Relaxed structures: Fm-3m ScSb(100) on I4/mmm Ba4Sb2O(001)

8 cells of ScSb(100) on 5 of Ba4Sb2O(001), with [010] along [2-10]; the film is strained by +0.0% and +0.0% in the plane and +0.2% along its normal. The learned potential PET-MAD placed the film on the substrate, for up to three pairs of terminations. DFT then relaxed up to 6 Å on each side of the interface, with the rest of the substrate held and the rest of the film rigid, and the same atoms of each slab alone.

The interface (60 Ba, 15 O, 62 Sb and 32 Sc atoms), relaxed in r2SCAN+rVV10:
169
Lattice="5.2513 10.5025 0 -10.5025 5.2513 0 0 0 50.4" pbc="T T F"
Ba 0 0.003 6.897
Ba -5.252 5.254 6.897
Ba 0 5.254 6.897
Ba -5.252 10.506 6.897
Ba 0 10.506 6.897
Sb -2.625 2.626 7.464
Sb -7.876 7.878 7.464
Sb -2.625 7.878 7.464
Sb 2.627 7.878 7.464
Sb -2.625 13.129 7.464
O -10.497 5.254 9.532
O -5.246 5.254 9.532
O 0.006 5.254 9.532
O -5.246 10.505 9.532
O 0.005 10.505 9.532
Ba -5.249 2.629 9.884
Ba 0.003 2.629 9.884
Ba -7.879 5.251 9.881
Ba -2.628 5.251 9.881
Ba 2.623 5.251 9.881
Ba -5.249 7.88 9.884
Ba 0.003 7.88 9.884
Ba -2.628 10.502 9.881
Ba 2.623 10.502 9.881
Ba -5.249 13.131 9.884
Sb -2.626 2.626 12.518
Sb -7.877 7.877 12.518
Sb -2.626 7.877 12.518
Sb 2.626 7.877 12.518
Sb -2.626 13.128 12.518
Ba 0 0 13.118
Ba -5.251 5.251 13.118
Ba 0 5.251 13.118
Ba -5.251 10.502 13.118
Ba 0 10.502 13.118
Ba -2.626 2.626 16.017
Ba -7.877 7.877 16.017
Ba -2.626 7.877 16.017
Ba 2.626 7.877 16.017
Ba -2.626 13.128 16.017
Sb 0 0 16.617
Sb -5.251 5.251 16.617
Sb 0 5.251 16.617
Sb -5.251 10.502 16.617
Sb 0 10.502 16.617
Ba -5.251 2.626 19.125
O -2.626 2.626 19.125
Ba 0 2.626 19.125
Ba -7.877 5.251 19.125
Ba -2.626 5.251 19.125
Ba 2.626 5.251 19.125
O -7.877 7.877 19.125
Ba -5.251 7.877 19.125
O -2.626 7.877 19.125
Ba 0 7.877 19.125
O 2.626 7.877 19.125
Ba -2.626 10.502 19.125
Ba 2.626 10.502 19.125
Ba -5.251 13.128 19.125
O -2.626 13.128 19.125
Sb 0 0 21.633
Sb -5.251 5.251 21.633
Sb 0 5.251 21.633
Sb -5.251 10.502 21.633
Sb 0 10.502 21.633
Ba -2.626 2.626 22.233
Ba -7.877 7.877 22.233
Ba -2.626 7.877 22.233
Ba 2.626 7.877 22.233
Ba -2.626 13.128 22.233
Ba 0 0 25.133
Ba -5.251 5.251 25.133
Ba 0 5.251 25.133
Ba -5.251 10.502 25.133
Ba 0 10.502 25.133
Sb -2.626 2.626 25.732
Sb -7.877 7.877 25.732
Sb -2.626 7.877 25.732
Sb 2.626 7.877 25.732
Sb -2.626 13.128 25.732
Ba -7.881 5.231 28.242
Ba 2.631 5.268 28.249
Ba 0.011 2.622 28.29
Ba -2.626 5.25 28.284
Ba -5.264 7.877 28.29
Ba -0.013 7.898 28.284
Ba 0.016 13.102 28.282
O -5.244 5.235 28.376
O -0.006 5.263 28.386
Ba -2.643 10.478 28.377
Ba 2.644 10.523 28.376
Ba -5.25 13.126 28.361
O -10.495 5.258 28.54
O -0.001 10.499 28.52
O -5.258 10.49 28.559
Sb -7.879 7.872 30.7
Sb 2.569 7.904 30.691
Sb -2.56 13.099 30.698
Sb -2.533 2.72 30.957
Sb -2.724 7.773 30.957
Ba -5.31 5.224 31.182
Ba 0.054 5.275 31.188
Ba -10.374 5.27 31.34
Ba -5.371 10.476 31.342
Ba -0.005 10.498 31.338
Sc -2.161 3.137 34.069
Sc -3.151 7.336 34.086
Sb 0.536 1.919 34.429
Sb -5.855 8.549 34.428
Sb -1.915 9.935 34.407
Sb 1.838 11.045 34.416
Sb -4.666 4.675 34.461
Sb -0.653 5.793 34.465
Sb 3.327 7.108 34.454
Sb -3.409 13.861 34.451
Sc 1.998 4.488 34.729
Sc -7.316 5.978 34.724
Sc 0.7 8.378 34.697
Sc -0.778 12.599 34.688
Sc 4.476 9.794 34.861
Sc -4.558 11.174 34.87
Sc 0.563 1.959 37.429
Sb -2.041 3.255 37.376
Sc -4.6 4.619 37.423
Sc -0.724 5.848 37.425
Sb -3.283 7.213 37.376
Sc -5.888 8.507 37.43
Sc -1.974 9.813 37.42
Sc 1.898 11.161 37.422
Sb -7.263 5.924 37.547
Sc 3.25 7.161 37.469
Sb 0.628 8.483 37.531
Sb -0.705 12.489 37.528
Sc -3.328 13.81 37.467
Sb 1.939 4.542 37.55
Sb 4.518 9.825 37.616
Sb -4.594 11.146 37.62
Sb 0.619 1.953 40.375
Sb -4.632 4.578 40.375
Sb -0.694 5.891 40.375
Sb 3.245 7.204 40.375
Sb -5.945 8.517 40.375
Sb -2.007 9.829 40.375
Sb 1.932 11.142 40.375
Sb -3.319 13.768 40.375
Sc -2.006 3.265 40.467
Sc 1.933 4.577 40.467
Sc -7.257 5.89 40.467
Sc -3.319 7.203 40.467
Sc 0.62 8.516 40.467
Sc 4.558 9.829 40.467
Sc -4.631 11.142 40.467
Sc -0.693 12.454 40.467
Sc 0.619 1.957 43.203
Sc -4.632 4.583 43.203
Sc -0.693 5.896 43.203
Sc 3.245 7.208 43.203
Sc -5.945 8.521 43.203
Sc -2.006 9.834 43.203
Sc 1.932 11.147 43.203
Sc -3.319 13.773 43.203
Sb -2.005 3.267 43.503
Sb 1.934 4.58 43.503
Sb -7.256 5.893 43.503
Sb -3.317 7.205 43.503
Sb 0.621 8.518 43.503
Sb 4.559 9.831 43.503
Sb -4.63 11.144 43.503
Sb -0.692 12.457 43.503

The strained slab of Fm-3m ScSb(100) alone (32 Sb and 32 Sc atoms), relaxed in r2SCAN+rVV10:
64
Lattice="5.2513 10.5025 0 -10.5025 5.2513 0 0 0 22.4" pbc="T T F"
Sb 0.622 1.957 6.679
Sb -4.629 4.582 6.679
Sb -0.691 5.895 6.679
Sb 3.248 7.208 6.679
Sb -5.942 8.521 6.679
Sb -2.004 9.834 6.679
Sb 1.935 11.146 6.679
Sb -3.317 13.772 6.679
Sc -2.004 3.27 6.949
Sc 1.935 4.583 6.949
Sc -7.255 5.896 6.949
Sc -3.317 7.208 6.949
Sc 0.622 8.521 6.949
Sc 4.56 9.834 6.949
Sc -4.63 11.147 6.949
Sc -0.691 12.46 6.949
Sc 0.62 1.955 9.675
Sc -4.631 4.58 9.675
Sc -0.693 5.893 9.675
Sc 3.246 7.206 9.675
Sc -5.944 8.519 9.675
Sc -2.006 9.832 9.675
Sc 1.933 11.144 9.675
Sc -3.318 13.77 9.675
Sb -2.006 3.268 9.794
Sb 1.933 4.58 9.794
Sb -7.257 5.893 9.794
Sb -3.318 7.206 9.794
Sb 0.62 8.519 9.794
Sb 4.559 9.832 9.793
Sb -4.631 11.144 9.793
Sb -0.693 12.457 9.794
Sb 0.617 1.951 12.628
Sb -4.634 4.577 12.628
Sb -0.695 5.89 12.628
Sb 3.243 7.203 12.628
Sb -5.947 8.515 12.628
Sb -2.008 9.828 12.628
Sb 1.93 11.141 12.628
Sb -3.321 13.767 12.628
Sc -2.007 3.264 12.719
Sc 1.931 4.577 12.719
Sc -7.259 5.889 12.719
Sc -3.32 7.202 12.719
Sc 0.618 8.515 12.719
Sc 4.557 9.828 12.719
Sc -4.633 11.141 12.719
Sc -0.695 12.453 12.719
Sc 0.618 1.956 15.456
Sc -4.634 4.582 15.456
Sc -0.695 5.895 15.456
Sc 3.243 7.207 15.456
Sc -5.946 8.52 15.456
Sc -2.008 9.833 15.456
Sc 1.931 11.146 15.456
Sc -3.321 13.772 15.456
Sb -2.006 3.266 15.756
Sb 1.932 4.579 15.756
Sb -7.257 5.892 15.756
Sb -3.319 7.204 15.756
Sb 0.62 8.517 15.756
Sb 4.558 9.83 15.756
Sb -4.632 11.143 15.756
Sb -0.693 12.456 15.756
